Relaxed structures from a DFT study of the reaction O-H* + MoO2Cl2 → O-MoO2Cl* + HCl (first ligand exchange) on amorphous HfO2 with 6.7 OH per nm²

They can include metastable forms and reference structures, such as a clean host or a free molecule. Learned potentials proposed many of the starting structures, and made any amorphous part.

A slab (Cl2H14Hf28MoO65), relaxed in r2SCAN+rVV10 with the first 49 atoms held:
110
Lattice="11.0452 0 0 -0.3012 10.8186 0 0 0 30" pbc="T T F"
H 3.936 6.808 6
O 4.147 7.473 6.655
H 0.503 1.544 7.021
H 2.618 3.776 7.005
O 1.034 0.885 7.479
O 1.971 3.436 7.627
H 6.892 8.544 7.691
O 1.544 9.102 7.87
O 9.528 8.735 8.066
Hf 3.057 7.979 8.209
H 4.377 10.627 8.22
O 2.018 6.307 8.3
O 4.565 9.685 8.312
O 6.901 8.257 8.61
Hf -0.088 9.996 8.559
O 10.165 4.413 8.75
Hf 2.333 1.742 8.914
O 4.261 1.958 8.916
Hf 1.026 4.792 8.981
H 6.879 6.044 8.958
O 9.872 0.572 9.287
O 6.962 5.309 9.578
O 7.571 2.533 9.751
Hf 8.725 8.243 9.782
O 1.72 0.124 9.932
Hf 5.617 9.168 10.042
O 1.548 3.061 10.13
Hf 8.717 4.309 10.109
O 3.958 7.954 10.117
Hf 5.618 2.347 10.356
O 9.403 6.454 10.389
O 10.53 9.066 10.431
O 5.564 0.263 10.567
Hf 8.797 1.012 10.78
O 7.66 9.826 10.836
O 0.983 5.385 10.872
O 5.046 4.194 10.951
O 6.887 7.56 10.973
O 9.74 2.813 11.216
Hf 6.206 5.764 11.69
O 1.466 8.172 11.661
Hf 0.733 10.249 11.7
Hf -0.152 6.857 11.828
Hf 0.517 3.438 11.92
O 7.726 4.499 11.956
O 4.279 2.079 12.061
O 6.846 1.814 12.203
Hf 3.387 7.977 12.179
O 5.192 9.052 12.168
O 9.974 0.183 12.243
O 1.008 1.487 12.345
O 4.18 6.125 12.346
Hf 5.175 0.298 12.637
O 10.276 5.036 12.566
O 2.782 10.19 12.561
Hf 4.037 3.96 12.81
Hf 7.417 8.685 12.759
O 9.41 8.114 12.867
O 2.073 4.011 13.161
O 6.794 6.858 13.438
O 6.73 10.459 13.485
Hf 7.475 3.145 13.574
O 5.799 4.331 13.61
O 0.429 9.904 13.753
O 0.446 6.828 13.9
Hf 10.769 1.065 13.974
O -0.054 3.142 14.17
O 3.022 8.124 14.25
O 8.844 1.761 14.279
O 4.471 0.081 14.534
Hf 10.282 5.118 14.545
Hf 2.254 10.089 14.748
O 8.307 4.692 14.791
O 3.863 2.825 14.879
H 5.738 5.011 14.873
Hf 10.164 8.642 14.913
O 6.501 1.897 14.973
O 7.835 8.709 14.951
O 1.532 1.236 15.088
Hf 1.881 3.309 15.11
O 3.269 5.292 15.117
Hf 7.856 0.187 15.16
Hf 7.528 6.606 15.303
O 9.558 10.561 15.346
Hf 1.916 6.81 15.351
O 9.524 6.768 15.512
O 0.786 4.997 15.809
O 5.855 5.476 15.8
O 1.028 8.639 15.873
Hf 4.843 1.455 15.971
O 3.383 0.002 16.69
O 6.469 0.155 16.738
Hf 4.213 4.928 16.879
O 2.554 3.541 17.166
O 9.511 8.574 17.204
O 2.831 6.539 17.27
H 2.748 0.138 17.4
O 5.135 3.044 17.392
O 7.359 7.064 17.399
H 6.017 10.31 17.432
H 1.822 3.947 17.647
H 6.564 6.622 17.838
H 5.932 3.107 17.927
H 2.826 7.153 18.007
O 5.239 5.796 18.395
Mo 8.335 8.478 18.46
H 4.985 6.462 19.039
Cl 8.607 10.721 19.006
Cl 6.012 8.892 19.13
O 9.035 7.647 19.727

A slab (Cl2H14Hf28MoO65), relaxed in r2SCAN+rVV10 with the first 49 atoms held:
110
Lattice="11.0452 0 0 -0.3012 10.8186 0 0 0 30" pbc="T T F"
H 3.936 6.808 6
O 4.147 7.473 6.655
H 0.503 1.544 7.021
H 2.618 3.776 7.005
O 1.034 0.885 7.479
O 1.971 3.436 7.627
H 6.892 8.544 7.691
O 1.544 9.102 7.87
O 9.528 8.735 8.066
Hf 3.057 7.979 8.209
H 4.377 10.627 8.22
O 2.018 6.307 8.3
O 4.565 9.685 8.312
O 6.901 8.257 8.61
Hf -0.088 9.996 8.559
O 10.165 4.413 8.75
Hf 2.333 1.742 8.914
O 4.261 1.958 8.916
Hf 1.026 4.792 8.981
H 6.879 6.044 8.958
O 9.872 0.572 9.287
O 6.962 5.309 9.578
O 7.571 2.533 9.751
Hf 8.725 8.243 9.782
O 1.72 0.124 9.932
Hf 5.617 9.168 10.042
O 1.548 3.061 10.13
Hf 8.717 4.309 10.109
O 3.958 7.954 10.117
Hf 5.618 2.347 10.356
O 9.403 6.454 10.389
O 10.53 9.066 10.431
O 5.564 0.263 10.567
Hf 8.797 1.012 10.78
O 7.66 9.826 10.836
O 0.983 5.385 10.872
O 5.046 4.194 10.951
O 6.887 7.56 10.973
O 9.74 2.813 11.216
Hf 6.206 5.764 11.69
O 1.466 8.172 11.661
Hf 0.733 10.249 11.7
Hf -0.152 6.857 11.828
Hf 0.517 3.438 11.92
O 7.726 4.499 11.956
O 4.279 2.079 12.061
O 6.846 1.814 12.203
Hf 3.387 7.977 12.179
O 5.192 9.052 12.168
O 9.963 0.171 12.238
O 0.992 1.474 12.335
O 4.171 6.111 12.329
O 2.789 10.166 12.541
Hf 5.185 0.297 12.634
O 10.281 5.032 12.557
Hf 4.025 3.995 12.767
Hf 7.413 8.684 12.779
O 9.402 8.099 12.867
O 2.085 3.895 13.175
O 6.764 6.859 13.444
O 6.705 10.448 13.544
Hf 7.469 3.109 13.608
O 5.772 4.275 13.619
O 0.434 9.894 13.748
O 0.469 6.818 13.886
Hf 10.747 1.05 13.96
O -0.083 3.13 14.173
O 3.055 8.13 14.247
O 8.826 1.726 14.285
O 4.362 0.268 14.481
Hf 10.273 5.107 14.531
Hf 2.248 10.095 14.726
O 8.301 4.665 14.782
H 5.768 4.947 14.845
Hf 10.176 8.624 14.933
O 3.251 5.276 14.991
O 7.842 8.691 14.973
O 1.527 1.235 15.079
O 6.528 1.891 15.091
Hf 1.836 3.28 15.143
Hf 7.862 0.147 15.237
O 3.882 2.948 15.231
Hf 7.523 6.582 15.318
Hf 1.93 6.817 15.332
O 9.572 10.535 15.311
O 9.519 6.743 15.474
O 0.78 5.012 15.793
O 5.863 5.398 15.793
O 1.064 8.621 15.863
Hf 4.866 1.376 16.073
O 5.969 10.7 16.585
Hf 4.164 4.726 16.689
O 3.067 10.73 16.679
O 2.391 3.609 17.221
O 2.978 6.445 17.206
O 9.664 8.536 17.162
H 5.848 10.055 17.31
O 7.435 7.021 17.355
H 2.464 10.741 17.427
O 5.064 2.935 17.535
H 1.69 4.153 17.6
H 3.095 7.091 17.907
H 6.207 6.113 18.008
H 5.704 3.019 18.246
Mo 8.293 8.423 18.227
Cl 8.662 0.021 18.255
O 5.393 5.652 18.374
H 5.062 6.299 19.011
Cl 5.914 8.848 19.015
O 8.898 7.857 19.681

A slab (Cl2H14Hf28MoO65), relaxed in r2SCAN+rVV10 with the first 49 atoms held:
110
Lattice="11.0452 0 0 -0.3012 10.8186 0 0 0 30" pbc="T T F"
H 3.936 6.808 6
O 4.146 7.474 6.655
H 0.503 1.544 7.021
H 2.618 3.776 7.006
O 1.034 0.885 7.479
O 1.971 3.436 7.627
H 6.892 8.544 7.691
O 1.544 9.102 7.87
O 9.528 8.735 8.066
Hf 3.057 7.979 8.209
H 4.377 10.627 8.22
O 2.018 6.307 8.3
O 4.565 9.685 8.312
O 6.901 8.256 8.61
Hf -0.088 9.996 8.558
O 10.165 4.413 8.75
Hf 2.333 1.742 8.914
O 4.261 1.958 8.916
Hf 1.026 4.792 8.981
H 6.879 6.044 8.958
O 9.872 0.572 9.287
O 6.962 5.309 9.578
O 7.57 2.533 9.751
Hf 8.725 8.243 9.782
O 1.72 0.124 9.932
Hf 5.617 9.168 10.042
O 1.548 3.061 10.13
Hf 8.717 4.309 10.109
O 3.958 7.954 10.117
Hf 5.618 2.347 10.356
O 9.403 6.454 10.39
O 10.53 9.066 10.431
O 5.564 0.263 10.567
Hf 8.797 1.012 10.78
O 7.66 9.826 10.836
O 0.983 5.385 10.872
O 5.046 4.194 10.951
O 6.887 7.56 10.973
O 9.74 2.813 11.216
Hf 6.206 5.764 11.69
O 1.466 8.172 11.661
Hf 0.732 10.249 11.7
Hf -0.152 6.857 11.828
Hf 0.517 3.438 11.92
O 7.726 4.499 11.956
O 4.279 2.08 12.061
O 6.846 1.814 12.203
Hf 3.387 7.977 12.179
O 5.192 9.052 12.168
O 9.951 0.171 12.265
O 0.98 1.477 12.337
O 4.174 6.118 12.327
Hf 5.165 0.306 12.644
O 10.29 5.038 12.582
O 2.796 10.177 12.556
Hf 4.019 4.003 12.761
O 9.4 8.109 12.794
Hf 7.381 8.685 12.764
O 2.081 3.88 13.161
O 6.764 6.859 13.479
O 6.689 10.445 13.519
Hf 7.48 3.121 13.6
O 5.775 4.247 13.579
O 0.447 9.912 13.727
O 0.4 6.87 13.895
Hf 10.781 1.062 13.986
O -0.084 3.151 14.211
O 8.849 1.723 14.286
O 3.041 8.122 14.26
O 4.427 0.181 14.531
Hf 10.224 5.154 14.563
Hf 10.15 8.604 14.75
O 8.271 4.714 14.785
Hf 2.25 10.1 14.758
H 5.797 4.82 14.868
O 7.927 8.746 14.892
O 6.518 1.872 15.026
O 3.214 5.232 14.982
O 1.565 1.233 15.066
Hf 7.907 0.142 15.173
Hf 1.848 3.321 15.153
O 3.886 2.893 15.266
Hf 7.421 6.642 15.408
Hf 1.911 6.812 15.364
O 9.618 10.523 15.389
O 9.471 6.835 15.553
O 0.75 5.046 15.796
O 5.886 5.241 15.804
O 0.99 8.624 15.847
Hf 4.918 1.379 16.091
H 5.095 8.263 16.353
O 5.902 7.778 16.558
Hf 4.172 4.726 16.739
O 3.157 10.676 16.682
O 6.617 0.134 16.825
O 2.371 3.613 17.225
O 2.91 6.443 17.174
H 6.362 10.3 17.542
H 2.735 10.505 17.529
O 5.039 2.892 17.582
H 1.692 4.172 17.623
O 7.661 6.523 17.601
H 3.18 7.071 17.869
H 5.724 3.025 18.243
O 5.158 5.631 18.39
Mo 6.496 7.46 18.511
O 7.256 8.958 18.708
Cl 4.324 8.527 18.947
H 4.754 5.539 19.26
Cl 6.713 6.712 20.671

A slab (ClH13Hf28MoO65), relaxed in r2SCAN+rVV10 with the first 49 atoms held:
108
Lattice="11.0452 0 0 -0.3012 10.8186 0 0 0 30" pbc="T T F"
H 3.936 6.808 6
O 4.147 7.473 6.655
H 0.503 1.544 7.021
H 2.618 3.776 7.005
O 1.034 0.885 7.479
O 1.971 3.436 7.627
H 6.892 8.544 7.691
O 1.544 9.102 7.87
O 9.528 8.735 8.066
Hf 3.057 7.979 8.209
H 4.377 10.627 8.22
O 2.018 6.307 8.3
O 4.565 9.685 8.312
O 6.901 8.257 8.61
Hf -0.088 9.996 8.559
O 10.165 4.413 8.75
Hf 2.333 1.742 8.914
O 4.261 1.958 8.916
Hf 1.026 4.792 8.981
H 6.879 6.044 8.958
O 9.872 0.572 9.287
O 6.962 5.309 9.578
O 7.571 2.533 9.751
Hf 8.725 8.243 9.782
O 1.72 0.124 9.932
Hf 5.617 9.168 10.042
O 1.548 3.061 10.13
Hf 8.717 4.309 10.109
O 3.958 7.954 10.117
Hf 5.618 2.347 10.356
O 9.403 6.454 10.389
O 10.53 9.066 10.431
O 5.564 0.263 10.567
Hf 8.797 1.012 10.78
O 7.66 9.826 10.836
O 0.983 5.385 10.872
O 5.046 4.194 10.951
O 6.887 7.56 10.973
O 9.74 2.813 11.216
Hf 6.206 5.764 11.69
O 1.466 8.172 11.661
Hf 0.733 10.249 11.7
Hf -0.152 6.857 11.828
Hf 0.517 3.438 11.92
O 7.726 4.499 11.956
O 4.279 2.079 12.061
O 6.846 1.814 12.203
Hf 3.387 7.977 12.179
O 5.192 9.052 12.168
O 9.942 0.168 12.272
O 0.971 1.472 12.335
O 4.172 6.116 12.324
Hf 5.158 0.305 12.646
O 10.294 5.035 12.588
O 2.796 10.177 12.553
Hf 4.017 4.009 12.76
O 9.403 8.097 12.808
Hf 7.383 8.698 12.753
O 2.084 3.853 13.16
O 6.757 6.871 13.459
O 6.688 10.45 13.515
Hf 7.47 3.115 13.604
O 5.773 4.257 13.586
O 0.448 9.905 13.73
O 0.398 6.859 13.906
Hf 10.783 1.059 13.991
O -0.078 3.149 14.222
O 3.03 8.112 14.246
O 8.852 1.727 14.299
O 4.424 0.174 14.535
Hf 10.245 5.144 14.572
O 8.28 4.712 14.801
H 5.734 4.942 14.835
Hf 10.166 8.594 14.764
Hf 2.253 10.089 14.768
O 7.906 8.733 14.881
O 6.509 1.864 15.009
O 3.208 5.196 14.97
O 1.569 1.225 15.065
Hf 7.906 0.139 15.173
Hf 1.863 3.319 15.165
O 3.895 2.88 15.308
Hf 7.463 6.639 15.35
Hf 1.94 6.796 15.369
O 9.614 10.508 15.387
O 9.489 6.822 15.609
O 0.761 5.039 15.809
O 5.828 5.39 15.757
O 0.995 8.615 15.85
Hf 4.926 1.353 16.102
O 3.151 10.679 16.697
O 6.647 0.151 16.838
Hf 4.191 4.711 16.764
O 2.386 3.61 17.242
O 2.939 6.43 17.162
O 6.876 7.338 17.174
H 2.751 10.462 17.543
O 5.098 2.886 17.581
H 6.426 10.395 17.628
H 1.718 4.166 17.661
H 3.308 7.09 17.786
H 5.806 2.977 18.223
O 5.149 5.59 18.405
O 4.369 8.245 18.423
Mo 6 7.795 18.689
O 6.734 9.309 19.005
H 5.168 5.176 19.272
Cl 6.454 6.829 20.742

A slab (ClH13Hf28MoO65), relaxed in r2SCAN+rVV10 with the first 49 atoms held:
108
Lattice="11.0452 0 0 -0.3012 10.8186 0 0 0 30" pbc="T T F"
H 3.936 6.808 6
O 4.147 7.473 6.655
H 0.503 1.544 7.021
H 2.618 3.776 7.005
O 1.034 0.885 7.479
O 1.971 3.436 7.627
H 6.892 8.544 7.691
O 1.544 9.102 7.87
O 9.528 8.735 8.066
Hf 3.057 7.979 8.209
H 4.377 10.627 8.22
O 2.018 6.307 8.3
O 4.565 9.685 8.312
O 6.901 8.257 8.61
Hf -0.088 9.996 8.559
O 10.165 4.413 8.75
Hf 2.333 1.742 8.914
O 4.261 1.958 8.916
Hf 1.026 4.792 8.981
H 6.879 6.044 8.958
O 9.872 0.572 9.287
O 6.962 5.309 9.578
O 7.571 2.533 9.751
Hf 8.725 8.243 9.782
O 1.72 0.124 9.932
Hf 5.617 9.168 10.042
O 1.548 3.061 10.13
Hf 8.717 4.309 10.109
O 3.958 7.954 10.117
Hf 5.618 2.347 10.356
O 9.403 6.454 10.389
O 10.53 9.066 10.431
O 5.564 0.263 10.567
Hf 8.797 1.012 10.78
O 7.66 9.826 10.836
O 0.983 5.385 10.872
O 5.046 4.194 10.951
O 6.887 7.56 10.973
O 9.74 2.813 11.216
Hf 6.206 5.764 11.69
O 1.466 8.172 11.661
Hf 0.733 10.249 11.7
Hf -0.152 6.857 11.828
Hf 0.517 3.438 11.92
O 7.726 4.499 11.956
O 4.279 2.079 12.061
O 6.846 1.814 12.203
Hf 3.387 7.977 12.179
O 5.192 9.052 12.168
O 9.942 0.168 12.271
O 0.97 1.472 12.335
O 4.172 6.115 12.324
Hf 5.158 0.305 12.646
O 10.294 5.035 12.588
O 2.797 10.177 12.554
Hf 4.017 4.01 12.759
O 9.403 8.097 12.808
Hf 7.383 8.698 12.754
O 2.084 3.85 13.16
O 6.756 6.871 13.459
O 6.687 10.45 13.515
Hf 7.469 3.115 13.605
O 5.771 4.255 13.586
O 0.448 9.904 13.73
O 0.397 6.86 13.906
Hf 10.784 1.059 13.992
O -0.078 3.15 14.225
O 3.031 8.111 14.245
O 8.853 1.727 14.299
O 4.424 0.175 14.535
Hf 10.244 5.144 14.572
O 8.28 4.712 14.801
H 5.734 4.94 14.836
Hf 10.167 8.593 14.763
Hf 2.253 10.089 14.768
O 7.905 8.733 14.881
O 6.509 1.863 15.01
O 3.206 5.192 14.97
O 1.571 1.224 15.064
Hf 7.907 0.139 15.173
Hf 1.864 3.322 15.167
O 3.896 2.879 15.318
Hf 7.461 6.639 15.35
Hf 1.942 6.795 15.369
O 9.614 10.507 15.386
O 9.487 6.823 15.609
O 0.76 5.041 15.81
O 5.827 5.388 15.758
O 0.995 8.613 15.849
Hf 4.927 1.35 16.105
O 3.154 10.674 16.698
O 6.649 0.149 16.839
Hf 4.192 4.706 16.768
O 2.383 3.614 17.245
O 2.947 6.432 17.157
O 6.868 7.34 17.172
H 2.758 10.453 17.545
O 5.102 2.882 17.585
H 6.428 10.393 17.628
H 1.716 4.174 17.66
H 3.309 7.088 17.791
H 5.806 2.963 18.232
O 5.139 5.586 18.411
O 4.368 8.241 18.441
Mo 6.002 7.794 18.693
O 6.735 9.309 19.008
H 5.216 5.148 19.262
Cl 6.485 6.814 20.733

A slab (ClH13Hf28MoO65), relaxed in r2SCAN+rVV10 with the first 49 atoms held:
108
Lattice="11.0452 0 0 -0.3012 10.8186 0 0 0 30" pbc="T T F"
H 3.936 6.808 6
O 4.147 7.473 6.655
H 0.503 1.544 7.021
H 2.618 3.776 7.005
O 1.034 0.885 7.479
O 1.971 3.436 7.627
H 6.892 8.544 7.691
O 1.544 9.102 7.87
O 9.528 8.735 8.066
Hf 3.057 7.979 8.209
H 4.377 10.627 8.22
O 2.018 6.307 8.3
O 4.565 9.685 8.312
O 6.901 8.257 8.61
Hf -0.088 9.996 8.559
O 10.165 4.413 8.75
Hf 2.333 1.742 8.914
O 4.261 1.958 8.916
Hf 1.026 4.792 8.981
H 6.879 6.044 8.958
O 9.872 0.572 9.287
O 6.962 5.309 9.578
O 7.571 2.533 9.751
Hf 8.725 8.243 9.782
O 1.72 0.124 9.932
Hf 5.617 9.168 10.042
O 1.548 3.061 10.13
Hf 8.717 4.309 10.109
O 3.958 7.954 10.117
Hf 5.618 2.347 10.356
O 9.403 6.454 10.389
O 10.53 9.066 10.431
O 5.564 0.263 10.567
Hf 8.797 1.012 10.78
O 7.66 9.826 10.836
O 0.983 5.385 10.872
O 5.046 4.194 10.951
O 6.887 7.56 10.973
O 9.74 2.813 11.216
Hf 6.206 5.764 11.69
O 1.466 8.172 11.661
Hf 0.733 10.249 11.7
Hf -0.152 6.857 11.828
Hf 0.517 3.438 11.92
O 7.726 4.499 11.956
O 4.279 2.079 12.061
O 6.846 1.814 12.203
Hf 3.387 7.977 12.179
O 5.192 9.052 12.168
O 9.95 0.166 12.267
O 0.978 1.473 12.333
O 4.177 6.116 12.329
Hf 5.165 0.305 12.64
O 10.288 5.034 12.581
O 2.8 10.174 12.557
Hf 4.016 4.008 12.755
O 9.407 8.111 12.788
Hf 7.385 8.679 12.762
O 2.085 3.848 13.152
O 6.785 6.852 13.493
O 6.692 10.445 13.51
Hf 7.46 3.134 13.614
O 5.756 4.254 13.609
O 0.455 9.911 13.724
O 0.409 6.86 13.886
Hf 10.784 1.063 13.982
O -0.083 3.148 14.211
O 8.85 1.733 14.271
O 3.043 8.108 14.251
O 4.431 0.178 14.532
Hf 10.218 5.149 14.562
Hf 10.167 8.613 14.738
O 8.262 4.718 14.793
Hf 2.257 10.091 14.758
H 5.7 4.994 14.872
O 7.927 8.748 14.878
O 3.174 5.172 14.977
O 1.572 1.22 15.063
O 6.531 1.861 15.054
Hf 7.914 0.15 15.154
Hf 1.835 3.322 15.154
O 3.879 2.872 15.325
Hf 7.466 6.665 15.435
Hf 1.921 6.797 15.358
O 9.62 10.524 15.382
O 9.497 6.85 15.538
O 0.736 5.045 15.798
O 5.773 5.429 15.796
O 0.995 8.617 15.838
Hf 4.922 1.35 16.106
H 5.559 8.333 16.556
O 3.18 10.634 16.696
O 6.61 0.058 16.806
Hf 4.135 4.65 16.762
O 6.338 7.867 16.895
O 2.957 6.447 17.14
O 2.323 3.591 17.238
H 6.256 10.116 17.396
H 2.738 10.468 17.534
O 5.075 2.856 17.577
H 1.65 4.135 17.666
H 3.223 7.085 17.83
Cl 7.986 5.904 17.922
H 5.612 3.008 18.359
O 4.975 5.373 18.543
Mo 5.79 6.977 18.71
O 4.482 8.11 18.656
O 6.485 7.209 20.227

A slab (ClH13Hf28MoO65), relaxed in r2SCAN+rVV10 with the first 49 atoms held:
108
Lattice="11.0452 0 0 -0.3012 10.8186 0 0 0 30" pbc="T T F"
H 3.936 6.808 6
O 4.146 7.474 6.655
H 0.503 1.544 7.021
H 2.618 3.776 7.006
O 1.034 0.885 7.479
O 1.971 3.436 7.627
H 6.892 8.544 7.691
O 1.544 9.102 7.87
O 9.528 8.735 8.066
Hf 3.057 7.979 8.209
H 4.377 10.627 8.22
O 2.018 6.307 8.3
O 4.565 9.685 8.312
O 6.901 8.256 8.61
Hf -0.088 9.996 8.558
O 10.165 4.413 8.75
Hf 2.333 1.742 8.914
O 4.261 1.958 8.916
Hf 1.026 4.792 8.981
H 6.879 6.044 8.958
O 9.872 0.572 9.287
O 6.962 5.309 9.578
O 7.57 2.533 9.751
Hf 8.725 8.243 9.782
O 1.72 0.124 9.932
Hf 5.617 9.168 10.042
O 1.548 3.061 10.13
Hf 8.717 4.309 10.109
O 3.958 7.954 10.117
Hf 5.618 2.347 10.356
O 9.403 6.454 10.39
O 10.53 9.066 10.431
O 5.564 0.263 10.567
Hf 8.797 1.012 10.78
O 7.66 9.826 10.836
O 0.983 5.385 10.872
O 5.046 4.194 10.951
O 6.887 7.56 10.973
O 9.74 2.813 11.216
Hf 6.206 5.764 11.69
O 1.466 8.172 11.661
Hf 0.732 10.249 11.7
Hf -0.152 6.857 11.828
Hf 0.517 3.438 11.92
O 7.726 4.499 11.956
O 4.279 2.08 12.061
O 6.846 1.814 12.203
Hf 3.387 7.977 12.179
O 5.192 9.052 12.168
O 9.954 0.166 12.265
O 0.979 1.475 12.335
O 4.17 6.115 12.325
Hf 5.168 0.304 12.638
O 10.292 5.037 12.588
O 2.798 10.173 12.556
Hf 4.013 4.006 12.747
O 9.408 8.103 12.788
Hf 7.382 8.674 12.764
O 2.082 3.854 13.158
O 6.765 6.86 13.483
O 6.687 10.441 13.516
Hf 7.467 3.135 13.613
O 5.757 4.248 13.592
O 0.453 9.91 13.727
O 0.411 6.866 13.895
Hf 10.783 1.063 13.984
O -0.086 3.15 14.221
O 8.849 1.728 14.266
O 3.043 8.109 14.257
O 4.424 0.191 14.526
Hf 10.214 5.155 14.57
Hf 10.161 8.608 14.74
O 8.262 4.718 14.801
H 5.721 4.949 14.847
Hf 2.254 10.094 14.756
O 7.952 8.752 14.873
O 3.177 5.184 14.987
O 1.572 1.225 15.063
O 6.537 1.873 15.061
Hf 7.913 0.146 15.156
Hf 1.834 3.322 15.157
O 3.886 2.882 15.329
Hf 7.448 6.679 15.449
Hf 1.916 6.805 15.366
O 9.625 10.528 15.389
O 9.493 6.847 15.562
O 0.737 5.05 15.806
O 5.795 5.367 15.781
O 1.001 8.618 15.85
Hf 4.929 1.344 16.104
H 5.24 8.264 16.48
Hf 4.15 4.641 16.738
O 6.12 7.931 16.701
O 3.171 10.64 16.686
O 6.594 0.047 16.794
O 2.325 3.597 17.241
O 2.988 6.434 17.155
H 6.158 10.037 17.276
H 2.738 10.47 17.527
O 5.049 2.843 17.594
H 1.652 4.154 17.649
O 7.648 6.303 17.561
H 3.165 7.014 17.912
H 5.574 2.956 18.39
O 5.115 5.424 18.481
Mo 6.224 6.824 18.505
Cl 4.514 8.513 18.97
O 6.884 7.037 20.034

A slab (ClH13Hf28MoO65), relaxed in r2SCAN+rVV10 with the first 49 atoms held:
108
Lattice="11.0452 0 0 -0.3012 10.8186 0 0 0 30" pbc="T T F"
H 3.936 6.808 6
O 4.146 7.474 6.655
H 0.503 1.544 7.021
H 2.618 3.776 7.006
O 1.034 0.885 7.479
O 1.971 3.436 7.627
H 6.892 8.544 7.691
O 1.544 9.102 7.87
O 9.528 8.735 8.066
Hf 3.057 7.979 8.209
H 4.377 10.627 8.22
O 2.018 6.307 8.3
O 4.565 9.685 8.312
O 6.901 8.256 8.61
Hf -0.088 9.996 8.558
O 10.165 4.413 8.75
Hf 2.333 1.742 8.914
O 4.261 1.958 8.916
Hf 1.026 4.792 8.981
H 6.879 6.044 8.958
O 9.872 0.572 9.287
O 6.962 5.309 9.578
O 7.57 2.533 9.751
Hf 8.725 8.243 9.782
O 1.72 0.124 9.932
Hf 5.617 9.168 10.042
O 1.548 3.061 10.13
Hf 8.717 4.309 10.109
O 3.958 7.954 10.117
Hf 5.618 2.347 10.356
O 9.403 6.454 10.39
O 10.53 9.066 10.431
O 5.564 0.263 10.567
Hf 8.797 1.012 10.78
O 7.66 9.826 10.836
O 0.983 5.385 10.872
O 5.046 4.194 10.951
O 6.887 7.56 10.973
O 9.74 2.813 11.216
Hf 6.206 5.764 11.69
O 1.466 8.172 11.661
Hf 0.732 10.249 11.7
Hf -0.152 6.857 11.828
Hf 0.517 3.438 11.92
O 7.726 4.499 11.956
O 4.279 2.08 12.061
O 6.846 1.814 12.203
Hf 3.387 7.977 12.179
O 5.192 9.052 12.168
O 9.963 0.178 12.26
O 0.995 1.49 12.35
O 4.184 6.124 12.35
Hf 5.155 0.298 12.637
O 10.288 5.043 12.595
O 2.787 10.191 12.552
Hf 7.392 8.7 12.741
Hf 4.043 3.961 12.824
O 9.41 8.106 12.808
O 2.075 4 13.152
O 6.77 6.88 13.453
O 6.716 10.466 13.471
Hf 7.473 3.145 13.586
O 5.802 4.318 13.63
O 0.443 9.913 13.73
O 0.396 6.866 13.918
Hf 10.783 1.071 13.993
O -0.057 3.161 14.203
O 3.006 8.114 14.242
O 8.857 1.754 14.29
O 4.48 0.039 14.54
Hf 10.255 5.15 14.581
O 8.287 4.737 14.796
Hf 10.161 8.615 14.766
Hf 2.248 10.085 14.764
O 3.861 2.787 14.889
O 7.902 8.742 14.864
O 6.524 1.874 14.994
H 5.713 5.008 14.971
Hf 7.886 0.157 15.138
O 1.543 1.231 15.085
Hf 1.881 3.335 15.118
O 3.235 5.245 15.128
Hf 7.48 6.646 15.323
Hf 1.919 6.807 15.37
O 9.597 10.522 15.38
O 9.498 6.839 15.619
O 0.768 5.029 15.822
O 5.833 5.479 15.874
O 0.987 8.64 15.855
Hf 4.857 1.432 15.965
O 6.517 0.057 16.728
O 3.089 10.793 16.697
Hf 4.185 4.878 16.959
O 2.507 3.515 17.18
O 2.88 6.592 17.229
O 7.085 7.512 17.199
H 6.046 10.041 17.179
H 2.754 0.137 17.4
O 5.118 2.963 17.393
H 1.786 3.899 17.693
H 2.847 7.09 18.048
H 5.806 3.067 18.059
O 8.319 5.296 18.459
O 4.867 5.42 18.682
Mo 7.904 6.926 18.696
Cl 9.778 8.171 19.057
H 5.179 6.021 19.363
O 6.835 7.057 20.015
